Relaxed structures from a DFT study of interstitial H in amorphous In-Zn oxide (In:Zn = 1:5)

They can include metastable forms and reference structures, such as a clean host or a free molecule. Learned potentials proposed many of the starting structures, and made any amorphous part.

A periodic cell (HIn12O78Zn60, net moment 1 μB), relaxed in r2SCAN:
151
Lattice="12.2385 0 0 0 12.2385 0 0 0 12.2385" pbc="T T T"
Zn 7.625 3.351 0.043
Zn 6.142 6.445 0.045
Zn 6.071 9.857 0.008
O 11.34 3.053 0.134
O 9.327 10.06 0.075
O 2.102 1.662 0.255
Zn 10.233 4.819 0.337
Zn 0.803 6.614 0.435
O 11.97 8.689 0.39
Zn 1.158 0.031 0.711
Zn 6.34 0.173 0.67
Zn 4.158 2.022 0.738
Zn 0.915 3.135 0.693
O 1.883 4.872 0.694
In 10.113 1.516 0.92
O 6.479 2.072 0.874
O 11.439 12.056 1.115
O 8.986 3.693 1.41
O 4.499 0.183 1.49
O 11.429 5.939 1.571
Zn 3.713 10.616 1.582
Zn 1.004 9.326 1.736
O 6.822 10.7 1.728
O 1.879 7.554 1.902
Zn 10.873 7.86 1.862
Zn 8.712 10.11 1.91
O 6.008 6.241 2.035
In 3.979 7.178 1.963
O 8.944 8.095 1.998
O 1.895 10.993 2.197
O 4.285 3.107 2.44
Zn 2.665 4.182 2.442
Zn 7.394 2.044 2.564
O 0.958 3.249 2.707
O 9.109 1.169 2.767
Zn 5.614 4.443 2.799
O 4.379 9.049 2.8
Zn 7.548 7.135 2.931
Zn 11.175 11.263 2.904
Zn 11.839 4.614 2.959
O 11.701 9.332 3.022
Zn 8.897 4.49 3.073
Zn 4.448 1.116 3.226
O 3.349 5.738 3.494
Zn 1.572 6.721 3.65
In 6.054 10.324 3.64
O 9.329 10.673 3.686
O 6.35 0.853 3.841
O 7.138 3.663 3.809
Zn 0.975 1.791 3.95
O 11.684 0.586 4.057
O 10.428 3.882 4.142
O 2.816 1.015 4.23
Zn 10.274 2.003 4.182
H 5.58 5.485 4.239
O 8.663 6.058 4.201
O 7.066 8.547 4.202
Zn 2.175 11.442 4.181
Zn 8.261 12.223 4.414
O 0.23 5.694 4.547
Zn 3.568 9.103 4.678
O 4.289 10.921 4.671
Zn 0.17 8.997 4.764
O 1.929 8.135 4.967
Zn 6.278 2.256 5.137
Zn 10.554 5.96 5.105
In 9.114 9.099 5.099
Zn 4.373 5.061 5.271
O 0.746 10.771 5.365
O 10.88 7.931 5.53
O 7.072 11.041 5.529
O 9.486 0.934 5.676
O 1.168 2.557 5.727
O 4.682 3.176 5.707
In 7.783 4.794 5.723
Zn 3.054 2.221 5.824
Zn 0.985 4.48 5.842
Zn 6.277 7.812 5.862
In 11.219 11.959 6.011
O 6.089 5.906 6.315
O 4.348 8.193 6.306
Zn 5.241 11.588 6.269
O 2.846 5.174 6.44
Zn 2.599 7.102 6.521
O 7.467 2.899 6.59
O 9.924 10.42 6.748
O 9.518 5.431 6.764
O 7.937 8.409 6.755
Zn 11.853 7.916 7.24
Zn 1.284 10.812 7.293
O 3.163 10.971 7.298
O 5.208 0.944 7.374
Zn 8.755 1.534 7.356
O 0.11 4.151 7.543
In 7.866 10.514 7.515
O 0.169 0.247 7.666
Zn 0.615 2.202 7.725
Zn 5.863 2.778 7.737
Zn 8.98 7.085 7.767
O 1.259 7.067 7.899
Zn 3.37 0.466 8.044
Zn 10.413 4.23 7.981
O 2.666 2.247 8.082
Zn 3.292 4.152 8.061
In 4.223 9.306 8.111
O 5.82 10.62 8.118
O 0.221 9.559 8.237
Zn 5.839 6.118 8.324
O 8.061 0.113 8.632
O 9.925 2.463 8.597
O 5.126 4.371 8.61
O 10.537 7.721 8.701
Zn 10.501 9.748 8.713
O 7.646 6.457 9.03
In 0.767 5.41 9.126
O 5.22 7.778 9.25
In 5.916 0.17 9.385
O 8.412 9.61 9.386
Zn 1.148 8.444 9.534
O 6.551 2.178 9.622
Zn 12.22 0.034 9.734
O 2.897 9.209 9.742
O 0.415 1.95 9.847
O 2.411 4.421 9.826
O 11.084 4.947 9.775
Zn 7.102 8.254 9.761
O 3.75 0.3 10.008
Zn 8.485 2.066 9.953
O 10.762 11.08 10.121
In 2.471 2.134 10.382
Zn 11.037 3.031 10.372
Zn 5.582 3.662 10.403
Zn 8.343 5.362 10.396
Zn 10.913 6.87 10.416
O 0.663 6.941 10.693
In 8.716 11.307 10.682
Zn 2.935 10.915 10.829
O 9.043 3.685 10.94
Zn 4.038 8.135 10.907
O 1.083 11.324 11.205
O 6.589 11.466 11.191
O 4.059 3.155 11.424
O 6.661 4.864 11.449
O 8.971 0.961 11.536
Zn 3.214 4.973 11.539
O 9.488 6.485 11.63
O 6.868 8.167 11.754
Zn 11.392 10.406 11.911
O 4.127 6.643 12.114
O 4.12 9.802 12.087
Zn 8.808 8.167 12.234

A periodic cell (HIn12O78Zn60, net moment 1 μB), relaxed in HSE06:
151
Lattice="12.2385 0 0 0 12.2385 0 0 0 12.2385" pbc="T T T"
Zn 7.627 3.35 0.003
Zn 8.802 8.163 0.008
Zn 6.083 9.877 0.025
O 11.282 3.021 0.123
Zn 6.139 6.443 0.054
O 9.312 10.064 0.07
O 2.082 1.658 0.223
Zn 10.231 4.821 0.341
Zn 0.772 6.622 0.413
O 11.949 8.674 0.373
Zn 0.854 3.097 0.648
O 1.811 4.846 0.578
Zn 1.163 0.007 0.686
Zn 6.347 0.21 0.674
Zn 4.107 2.002 0.715
In 10.117 1.455 0.885
O 6.473 2.117 0.899
O 11.442 12.031 1.097
O 8.927 3.762 1.39
O 4.499 0.195 1.479
O 11.422 5.929 1.587
Zn 3.727 10.618 1.586
Zn 1.001 9.315 1.709
O 6.818 10.723 1.742
In 3.979 7.201 1.918
O 1.888 7.548 1.857
Zn 10.868 7.856 1.866
Zn 8.702 10.109 1.912
O 8.937 8.1 1.996
O 5.991 6.23 2.061
O 1.901 10.985 2.175
Zn 2.616 4.175 2.254
O 4.244 3.12 2.418
Zn 7.436 2.092 2.571
Zn 5.68 4.375 2.556
O 9.132 1.19 2.724
O 0.932 3.241 2.664
O 4.394 9.032 2.79
Zn 7.545 7.147 2.941
Zn 11.196 11.26 2.904
Zn 8.908 4.549 3.038
Zn 11.81 4.588 2.977
O 11.719 9.325 3.009
Zn 4.469 1.112 3.218
O 3.312 5.706 3.364
Zn 1.539 6.741 3.603
In 6.059 10.303 3.636
O 9.339 10.68 3.683
O 6.375 0.909 3.842
O 7.08 3.764 3.8
Zn 1.014 1.803 3.937
O 11.714 0.587 4.045
Zn 10.295 1.985 4.149
O 2.844 1.003 4.246
O 10.369 3.873 4.157
O 8.702 6.092 4.202
O 7.069 8.548 4.213
Zn 2.193 11.432 4.157
Zn 8.257 12.23 4.403
O 0.214 5.699 4.525
Zn 3.601 9.066 4.677
O 4.3 10.896 4.659
Zn 3.802 4.674 4.847
Zn 0.192 9.01 4.752
O 1.947 8.115 4.941
Zn 6.248 2.332 5.105
Zn 10.574 6.056 5.095
In 9.121 9.14 5.116
O 0.754 10.778 5.352
O 10.893 7.99 5.545
O 7.076 11.038 5.518
O 9.505 0.927 5.649
O 1.176 2.571 5.706
O 4.627 3.216 5.654
In 7.965 4.715 5.664
Zn 3.05 2.087 5.911
Zn 0.903 4.474 5.852
Zn 6.282 7.871 5.884
In 11.235 11.964 5.991
H 5.527 5.324 6.298
O 4.375 8.156 6.326
Zn 5.252 11.593 6.253
O 2.778 5.162 6.406
O 6.305 5.89 6.372
Zn 2.596 7.084 6.505
O 7.478 2.898 6.557
O 9.918 10.456 6.75
O 9.569 5.463 6.77
O 7.943 8.429 6.756
O 5.197 0.966 7.341
Zn 8.784 1.52 7.325
Zn 11.859 7.936 7.265
Zn 1.29 10.815 7.272
O 3.174 10.953 7.291
In 7.867 10.542 7.511
O 0.17 0.246 7.648
O 0.107 4.135 7.567
Zn 0.616 2.195 7.716
Zn 5.937 2.748 7.769
Zn 8.991 7.109 7.769
O 1.263 7.066 7.895
O 2.68 2.218 8.034
Zn 3.302 4.138 8
Zn 10.425 4.242 7.999
Zn 3.4 0.426 8.08
In 4.24 9.309 8.106
O 5.82 10.639 8.112
O 0.233 9.577 8.243
O 5.147 4.378 8.548
Zn 5.887 6.118 8.534
O 8.046 0.139 8.62
O 9.92 2.466 8.573
O 10.537 7.757 8.711
Zn 10.511 9.784 8.704
In 0.776 5.416 9.119
O 7.697 6.503 9.075
O 5.248 7.815 9.273
In 5.925 0.163 9.389
O 8.41 9.656 9.372
Zn 1.175 8.449 9.518
O 6.538 2.17 9.628
Zn 12.236 0.024 9.723
O 2.923 9.212 9.727
O 0.427 1.952 9.841
O 2.429 4.416 9.76
O 11.103 4.956 9.784
Zn 7.132 8.297 9.79
Zn 8.492 2.045 9.927
O 3.767 0.314 10.02
O 10.752 11.103 10.127
In 2.468 2.139 10.359
Zn 11.031 3.036 10.356
Zn 5.559 3.653 10.387
Zn 8.372 5.378 10.431
Zn 10.931 6.889 10.409
O 0.682 6.944 10.67
In 8.713 11.305 10.691
Zn 2.948 10.911 10.822
O 9.031 3.668 10.903
Zn 4.056 8.156 10.915
O 1.096 11.315 11.181
O 6.589 11.484 11.194
O 4.037 3.157 11.405
O 6.641 4.876 11.409
O 8.933 0.953 11.536
Zn 3.19 4.985 11.482
O 9.517 6.495 11.638
O 6.864 8.174 11.771
Zn 11.373 10.397 11.905
O 4.126 6.632 12.096
O 4.131 9.807 12.09

A periodic cell (HIn12O78Zn60, charge -1), relaxed in r2SCAN:
151
Lattice="12.2385 0 0 0 12.2385 0 0 0 12.2385" pbc="T T T"
Zn 6.137 6.436 0.044
Zn 8.807 8.162 0.012
Zn 6.066 9.848 0.018
O 11.328 3.05 0.132
Zn 7.619 3.369 0.057
O 9.307 10.068 0.074
O 2.107 1.655 0.252
Zn 10.249 4.822 0.363
Zn 0.806 6.611 0.416
O 11.92 8.7 0.364
O 1.842 4.855 0.634
Zn 1.153 0.036 0.706
Zn 6.339 0.163 0.676
Zn 0.906 3.119 0.671
Zn 4.192 2.05 0.754
In 10.094 1.523 0.92
O 6.484 2.058 0.858
O 11.429 12.065 1.107
O 8.988 3.7 1.415
O 4.499 0.186 1.493
O 11.44 5.944 1.589
Zn 3.707 10.621 1.58
Zn 0.978 9.354 1.691
O 6.815 10.694 1.735
O 1.853 7.614 1.827
In 3.956 7.175 1.935
Zn 10.869 7.859 1.858
Zn 8.705 10.109 1.913
O 6.002 6.275 1.998
O 8.939 8.098 2.018
O 1.885 11.008 2.187
Zn 2.65 4.168 2.403
O 4.301 3.113 2.467
Zn 7.367 2.077 2.569
O 0.943 3.225 2.685
O 9.087 1.171 2.759
O 4.373 9.054 2.782
Zn 7.516 7.126 2.927
Zn 11.169 11.27 2.897
Zn 5.529 4.549 2.982
Zn 11.844 4.602 2.968
O 11.695 9.345 3.006
Zn 8.876 4.49 3.084
Zn 4.452 1.146 3.222
O 3.239 5.753 3.338
Zn 1.547 6.723 3.58
In 6.043 10.312 3.646
O 9.324 10.676 3.686
O 6.347 0.845 3.84
O 7.152 3.649 3.834
Zn 0.981 1.785 3.946
O 11.678 0.589 4.052
O 10.423 3.874 4.136
O 2.821 1.012 4.231
Zn 10.258 2 4.173
O 8.662 6.067 4.207
O 7.059 8.541 4.213
Zn 2.2 11.432 4.177
H 5.505 5.651 4.28
Zn 8.248 12.224 4.404
O 0.223 5.7 4.547
Zn 0.18 8.996 4.74
Zn 3.578 9.065 4.657
O 4.275 10.9 4.68
O 1.925 8.12 4.936
Zn 6.311 2.241 5.146
Zn 10.554 5.962 5.098
In 9.111 9.087 5.085
Zn 4.542 5.053 5.425
O 0.753 10.771 5.352
O 10.887 7.94 5.513
O 7.062 11.043 5.528
O 9.482 0.927 5.671
O 1.185 2.565 5.717
In 7.79 4.788 5.733
Zn 3.068 2.237 5.809
O 4.725 3.129 5.804
Zn 1.013 4.493 5.829
Zn 6.293 7.754 5.867
In 11.22 11.955 6.001
O 4.353 8.17 6.294
Zn 5.229 11.57 6.278
O 2.881 5.155 6.434
O 6.204 5.91 6.491
Zn 2.599 7.072 6.475
O 7.482 2.887 6.613
O 9.929 10.42 6.738
O 9.538 5.432 6.764
O 7.954 8.413 6.752
Zn 11.855 7.916 7.223
Zn 1.291 10.814 7.278
O 3.171 10.96 7.303
O 5.218 0.906 7.406
Zn 8.758 1.524 7.36
O 0.122 4.151 7.53
In 7.867 10.505 7.503
O 0.174 0.251 7.653
Zn 0.627 2.205 7.719
Zn 5.85 2.768 7.734
Zn 8.975 7.077 7.768
O 1.264 7.066 7.873
Zn 3.37 0.459 8.048
Zn 10.423 4.223 7.972
O 2.664 2.235 8.097
Zn 3.293 4.146 8.069
In 4.229 9.277 8.099
O 5.827 10.588 8.126
O 0.222 9.563 8.22
Zn 5.885 6.095 8.427
O 8.065 0.099 8.627
O 9.932 2.458 8.597
O 5.117 4.353 8.646
O 10.547 7.722 8.69
Zn 10.502 9.747 8.702
In 0.765 5.417 9.113
O 7.696 6.492 9.096
O 5.231 7.784 9.276
In 5.917 0.151 9.386
O 8.428 9.616 9.379
Zn 1.15 8.446 9.511
O 6.554 2.158 9.628
Zn 12.219 0.037 9.726
O 2.896 9.21 9.73
O 0.411 1.95 9.848
O 2.396 4.412 9.819
O 11.083 4.95 9.767
Zn 7.112 8.277 9.779
O 3.75 0.294 10.014
Zn 8.483 2.07 9.953
O 10.762 11.084 10.109
In 2.472 2.128 10.386
Zn 11.033 3.035 10.371
Zn 5.59 3.635 10.419
Zn 8.378 5.36 10.423
Zn 10.912 6.881 10.412
O 0.664 6.952 10.674
In 8.713 11.308 10.672
Zn 2.933 10.913 10.824
O 9.05 3.673 10.949
Zn 4.033 8.139 10.903
O 1.08 11.325 11.199
O 6.587 11.455 11.193
O 4.054 3.156 11.429
O 6.669 4.863 11.432
O 8.979 0.955 11.525
Zn 3.208 4.975 11.521
O 9.519 6.486 11.66
O 6.875 8.17 11.762
Zn 11.368 10.42 11.904
O 4.117 6.636 12.082
O 4.116 9.807 12.083

A periodic cell (HIn12O78Zn60, charge -1), relaxed in HSE06:
151
Lattice="12.2385 0 0 0 12.2385 0 0 0 12.2385" pbc="T T T"
Zn 6.122 6.428 0.05
Zn 8.787 8.161 0.011
Zn 6.074 9.852 0.016
O 11.314 3.031 0.135
Zn 7.619 3.381 0.063
O 9.28 10.073 0.072
O 2.099 1.656 0.237
Zn 10.242 4.818 0.365
Zn 0.807 6.598 0.421
O 11.902 8.709 0.355
O 1.833 4.84 0.624
Zn 1.154 0.027 0.689
Zn 6.327 0.161 0.676
Zn 4.187 2.054 0.749
Zn 0.892 3.109 0.674
In 10.089 1.508 0.903
O 6.495 2.053 0.857
O 11.426 12.066 1.105
O 8.975 3.719 1.416
O 4.494 0.189 1.492
O 11.44 5.937 1.59
Zn 3.714 10.616 1.582
Zn 0.968 9.345 1.682
O 1.852 7.614 1.818
Zn 10.866 7.858 1.846
O 6.797 10.688 1.754
In 3.947 7.174 1.923
Zn 8.686 10.093 1.918
O 5.995 6.284 2.001
O 8.932 8.091 2.006
O 1.888 10.999 2.175
Zn 2.648 4.161 2.387
O 4.301 3.11 2.462
Zn 7.372 2.086 2.57
O 9.099 1.181 2.735
O 0.942 3.221 2.684
O 4.374 9.036 2.783
Zn 7.516 7.126 2.937
Zn 11.173 11.276 2.9
Zn 5.511 4.566 2.988
Zn 11.847 4.597 2.979
O 11.693 9.347 3
Zn 8.881 4.473 3.1
Zn 4.461 1.148 3.218
O 3.237 5.753 3.298
Zn 1.56 6.721 3.58
In 6.038 10.285 3.652
O 9.321 10.671 3.688
O 7.144 3.667 3.837
O 6.361 0.862 3.851
Zn 0.991 1.794 3.959
O 11.688 0.588 4.064
O 10.425 3.863 4.138
O 2.831 1.006 4.238
Zn 10.257 1.986 4.165
O 8.664 6.061 4.211
O 7.07 8.542 4.222
Zn 2.197 11.433 4.162
H 5.473 5.679 4.291
Zn 8.243 12.22 4.404
O 0.221 5.705 4.548
Zn 0.177 9.001 4.731
Zn 3.589 9.041 4.661
O 4.281 10.881 4.673
O 1.921 8.118 4.936
Zn 6.32 2.272 5.141
Zn 10.551 5.982 5.096
In 9.11 9.114 5.105
O 0.746 10.775 5.345
Zn 4.569 5.048 5.479
O 10.878 7.961 5.518
O 7.06 11.027 5.524
O 9.484 0.918 5.666
O 1.198 2.579 5.721
In 7.806 4.796 5.736
Zn 3.075 2.229 5.812
O 4.729 3.125 5.821
Zn 1.017 4.502 5.841
Zn 6.302 7.758 5.878
In 11.22 11.959 6
O 4.354 8.169 6.31
Zn 5.233 11.562 6.274
O 2.886 5.164 6.448
O 6.233 5.912 6.497
Zn 2.587 7.075 6.481
O 7.492 2.905 6.609
O 9.922 10.44 6.737
O 9.542 5.437 6.764
O 7.961 8.43 6.756
Zn 11.842 7.921 7.237
Zn 1.288 10.813 7.264
O 3.169 10.952 7.312
O 5.226 0.895 7.407
Zn 8.764 1.53 7.352
O 0.131 4.154 7.541
In 7.863 10.513 7.507
O 0.168 0.249 7.642
Zn 0.642 2.205 7.723
Zn 5.86 2.761 7.733
Zn 8.974 7.081 7.771
O 1.249 7.057 7.875
Zn 10.435 4.226 7.972
Zn 3.394 0.447 8.068
O 2.672 2.222 8.104
Zn 3.292 4.136 8.079
In 4.236 9.284 8.101
O 5.828 10.589 8.129
O 0.223 9.565 8.218
Zn 5.896 6.089 8.435
O 8.06 0.099 8.617
O 9.926 2.465 8.593
O 5.119 4.35 8.641
O 10.538 7.737 8.699
Zn 10.501 9.76 8.7
In 0.764 5.419 9.118
O 7.701 6.493 9.099
O 5.232 7.789 9.264
In 5.929 0.151 9.382
O 8.417 9.631 9.374
Zn 1.159 8.442 9.502
O 6.556 2.149 9.622
Zn 12.22 0.032 9.724
O 2.907 9.202 9.72
O 0.42 1.946 9.849
O 2.384 4.413 9.813
O 11.092 4.952 9.766
Zn 7.112 8.276 9.772
O 3.766 0.295 10.022
Zn 8.486 2.072 9.954
O 10.752 11.088 10.114
In 2.471 2.12 10.384
Zn 11.034 3.038 10.37
Zn 5.588 3.624 10.41
Zn 8.372 5.37 10.446
Zn 10.92 6.883 10.411
O 0.668 6.949 10.672
In 8.708 11.306 10.67
Zn 2.941 10.906 10.815
O 9.046 3.673 10.947
Zn 4.051 8.142 10.9
O 1.091 11.327 11.185
O 6.591 11.461 11.189
O 4.046 3.148 11.412
O 6.658 4.861 11.427
O 8.991 0.945 11.511
Zn 3.196 4.966 11.517
O 9.525 6.494 11.658
O 6.861 8.165 11.752
Zn 11.34 10.429 11.913
O 4.107 6.636 12.082
O 4.124 9.807 12.081

A periodic cell (HIn12O78Zn60, charge +1), relaxed in r2SCAN:
151
Lattice="12.2385 0 0 0 12.2385 0 0 0 12.2385" pbc="T T T"
Zn 7.707 3.249 0.011
Zn 6.124 6.489 0.009
Zn 6.083 9.904 0
O 9.318 10.075 0.077
Zn 10.261 4.862 0.251
O 11.969 8.69 0.32
Zn 0.792 6.622 0.443
O 2.067 1.713 0.504
Zn 0.801 3.211 0.722
Zn 1.113 0.039 0.762
Zn 6.347 0.224 0.77
O 1.881 4.824 0.919
In 10.29 1.713 1.008
Zn 4.158 2.026 0.983
O 6.454 2.139 0.986
O 11.409 12.054 1.123
O 9.091 3.692 1.362
O 11.433 5.939 1.545
O 4.495 0.178 1.61
Zn 3.674 10.612 1.575
Zn 0.978 9.319 1.683
O 6.845 10.716 1.739
O 1.917 7.587 1.848
Zn 10.878 7.848 1.832
O 8.958 8.102 1.911
Zn 8.726 10.094 1.91
O 6.042 6.36 2.025
In 4.027 7.281 1.98
O 1.839 10.985 2.183
O 11.948 2.714 2.334
O 4.293 3.375 2.477
Zn 5.857 4.538 2.541
Zn 7.42 2.012 2.644
Zn 2.594 4.414 2.704
O 9.164 1.202 2.826
O 4.381 9.157 2.837
Zn 7.622 7.168 2.906
Zn 11.069 11.266 2.886
Zn 11.738 4.583 2.987
O 11.699 9.329 2.991
Zn 8.965 4.441 3.055
Zn 4.405 0.451 3.543
Zn 0.959 1.863 3.499
H 4.387 3.143 3.48
O 3.505 5.96 3.592
Zn 1.617 6.845 3.633
O 7.144 3.745 3.748
In 6.16 10.255 3.659
O 9.317 10.661 3.706
O 6.379 0.84 3.928
O 11.839 0.482 4.135
O 2.6 0.901 4.146
O 8.693 6.071 4.124
Zn 1.494 11.539 4.076
Zn 10.406 2.023 4.16
O 1.744 3.508 4.234
O 7.119 8.511 4.246
O 10.36 3.931 4.346
Zn 8.303 0.025 4.424
O 0.177 5.841 4.411
Zn 0.092 8.909 4.75
Zn 3.515 9.332 4.724
O 4.507 11.03 4.719
O 4.597 3.231 4.99
O 1.94 8.239 4.969
Zn 10.523 6.029 5.074
Zn 6.241 2.287 5.188
Zn 4.386 5.169 5.245
In 9.052 9.164 5.215
Zn 2.93 2.377 5.438
O 0.588 10.639 5.509
In 7.798 4.829 5.636
O 10.809 7.967 5.592
O 7.219 11.017 5.596
O 9.556 0.956 5.673
Zn 1.085 4.646 5.689
Zn 6.243 7.83 5.9
In 11.178 11.912 6.09
O 6.03 5.879 6.171
O 4.343 8.301 6.292
Zn 5.438 11.68 6.322
O 2.877 5.242 6.506
Zn 2.62 7.176 6.507
O 7.477 2.94 6.565
O 9.48 5.481 6.741
O 7.864 8.429 6.853
O 9.903 10.419 6.877
Zn 8.793 1.549 7.324
O 0.207 3.992 7.273
Zn 11.805 7.988 7.293
O 3.157 11.038 7.313
O 5.278 1.086 7.356
O 2.579 2.289 7.352
Zn 1.297 10.781 7.37
In 7.882 10.553 7.636
O 0.192 0.262 7.667
Zn 0.611 2.162 7.822
Zn 10.475 4.201 7.753
Zn 8.95 7.076 7.799
Zn 3.383 0.618 7.887
Zn 6.092 2.817 7.91
O 1.217 7.066 7.857
Zn 3.315 4.025 8.006
In 4.221 9.384 8.111
O 5.815 10.726 8.168
Zn 5.78 6.122 8.252
O 0.219 9.572 8.366
O 10.027 2.455 8.517
O 5.118 4.343 8.619
O 8.067 0.224 8.695
O 10.483 7.766 8.735
Zn 10.483 9.759 8.85
In 0.875 5.327 8.988
O 7.56 6.464 9.015
O 5.186 7.803 9.204
In 5.884 0.241 9.44
O 11.157 4.951 9.488
O 8.376 9.684 9.502
Zn 1.155 8.374 9.579
Zn 0.023 0.02 9.747
Zn 7.071 8.274 9.733
O 2.882 9.224 9.742
O 0.559 1.932 9.811
O 6.551 2.218 9.761
O 2.437 4.261 9.829
O 3.686 0.425 9.904
Zn 8.545 2.032 9.947
Zn 11.021 3.076 10.192
O 10.75 11.162 10.179
Zn 10.964 6.768 10.333
Zn 8.239 5.38 10.39
Zn 5.512 3.698 10.502
In 2.463 2.069 10.653
O 0.729 6.801 10.679
O 8.997 3.721 10.818
Zn 2.942 10.938 10.782
In 8.712 11.415 10.791
Zn 4.029 8.139 10.898
O 1.151 11.449 11.215
O 6.564 11.569 11.252
O 9.502 6.484 11.539
O 4.045 3.147 11.609
O 6.639 4.837 11.56
Zn 3.147 4.943 11.643
O 8.991 1.074 11.667
O 6.851 8.203 11.73
Zn 11.341 10.438 11.959
O 11.369 3.2 12.056
O 4.088 6.642 12.119
O 4.125 9.848 12.066
Zn 8.823 8.174 12.152

A periodic cell (HIn12O78Zn60, charge +1), relaxed in HSE06:
151
Lattice="12.2385 0 0 0 12.2385 0 0 0 12.2385" pbc="T T T"
Zn 7.668 3.274 0.032
O 9.211 10.069 0.073
Zn 10.228 4.843 0.241
O 11.946 8.744 0.335
Zn 0.794 6.588 0.441
O 2.038 1.726 0.721
Zn 0.765 3.219 0.744
Zn 1.102 0.015 0.829
Zn 6.343 0.208 0.766
O 1.872 4.813 0.906
In 10.254 1.72 1.011
Zn 4.176 2.045 1.008
O 6.45 2.114 0.996
O 11.398 12.032 1.121
O 9.067 3.69 1.366
O 11.422 5.928 1.531
O 4.494 0.162 1.598
Zn 3.688 10.594 1.576
Zn 0.969 9.29 1.713
O 1.904 7.567 1.84
Zn 10.877 7.833 1.831
O 6.819 10.695 1.753
O 8.955 8.093 1.909
Zn 8.689 10.07 1.932
O 6.036 6.377 2.011
In 4.009 7.265 1.952
O 1.846 10.954 2.191
O 11.886 2.703 2.354
O 4.32 3.391 2.476
Zn 5.857 4.577 2.584
Zn 7.373 2.033 2.698
Zn 2.619 4.405 2.683
O 9.14 1.21 2.817
O 4.38 9.122 2.823
Zn 7.62 7.164 2.917
Zn 11.074 11.258 2.911
Zn 11.722 4.584 3.001
O 11.69 9.318 3.004
Zn 8.96 4.425 3.067
Zn 0.981 1.863 3.441
Zn 4.41 0.439 3.531
H 4.418 3.164 3.487
O 3.512 5.962 3.57
Zn 1.626 6.835 3.637
O 7.148 3.767 3.748
In 6.152 10.224 3.656
O 9.317 10.654 3.703
O 6.369 0.84 3.965
O 11.863 0.466 4.125
O 2.61 0.905 4.136
Zn 10.417 2.02 4.13
O 8.685 6.068 4.128
Zn 1.497 11.556 4.091
O 1.723 3.517 4.2
O 7.126 8.513 4.251
Zn 8.314 0.031 4.419
O 10.349 3.931 4.356
O 0.162 5.853 4.408
Zn 3.534 9.287 4.706
O 4.514 11.001 4.695
Zn 0.088 8.917 4.76
O 4.6 3.243 4.946
O 1.935 8.237 4.96
Zn 10.503 6.042 5.077
In 9.048 9.188 5.225
Zn 6.139 2.177 5.341
Zn 4.388 5.17 5.252
Zn 2.925 2.408 5.401
O 0.59 10.646 5.524
In 7.793 4.803 5.619
O 10.792 7.99 5.599
O 7.248 10.991 5.579
O 9.585 0.951 5.667
Zn 1.08 4.651 5.676
Zn 6.259 7.819 5.906
In 11.198 11.925 6.095
O 6.045 5.874 6.166
O 4.348 8.303 6.3
Zn 5.461 11.634 6.294
O 2.872 5.254 6.485
Zn 2.608 7.181 6.506
O 7.497 2.94 6.564
O 9.462 5.469 6.735
O 7.874 8.443 6.855
O 9.916 10.441 6.88
O 5.344 1.126 7.203
Zn 8.822 1.561 7.314
O 2.621 2.296 7.319
O 0.213 4.007 7.271
Zn 11.787 8.033 7.304
O 3.174 11.05 7.319
Zn 1.308 10.814 7.379
In 7.901 10.554 7.623
O 0.191 0.294 7.672
Zn 10.488 4.201 7.744
Zn 3.474 0.647 7.848
Zn 0.691 2.196 7.843
O 1.196 7.104 7.844
Zn 8.955 7.069 7.787
Zn 6.152 2.833 7.943
Zn 3.307 4.047 8.024
In 4.234 9.399 8.1
O 5.833 10.738 8.141
Zn 5.787 6.107 8.261
O 0.222 9.612 8.388
O 10.009 2.471 8.543
O 5.135 4.326 8.613
O 8.087 0.209 8.685
O 10.47 7.79 8.736
Zn 10.493 9.783 8.871
In 0.853 5.38 8.976
O 7.565 6.468 9.011
O 5.194 7.822 9.18
In 5.953 0.224 9.429
O 11.153 4.969 9.478
O 8.389 9.707 9.491
Zn 1.157 8.379 9.567
Zn 12.231 0.077 9.73
Zn 7.086 8.276 9.716
O 2.896 9.214 9.731
O 3.832 0.378 9.831
O 0.593 1.995 9.818
O 6.568 2.197 9.766
O 2.472 4.468 9.755
Zn 8.569 2.063 9.971
Zn 11.058 3.109 10.19
Zn 10.933 6.781 10.331
O 10.804 11.157 10.253
Zn 8.198 5.377 10.405
Zn 5.424 3.622 10.496
O 0.678 6.843 10.689
Zn 3.072 10.91 10.738
In 2.401 1.694 10.824
In 8.714 11.425 10.77
O 8.988 3.742 10.856
Zn 4.048 8.104 10.876
O 1.466 11.894 11.13
O 6.583 11.552 11.25
O 3.923 3.018 11.538
O 6.564 4.794 11.526
O 9.478 6.481 11.537
O 9.019 1.055 11.649
Zn 3.077 4.883 11.578
O 6.818 8.168 11.705
O 11.35 3.17 12.065
O 4.058 6.615 12.115
O 4.143 9.82 12.064
Zn 11.17 10.425 12.072
Zn 6.078 6.45 12.235
Zn 8.766 8.143 12.17
Zn 6.103 9.887 12.234
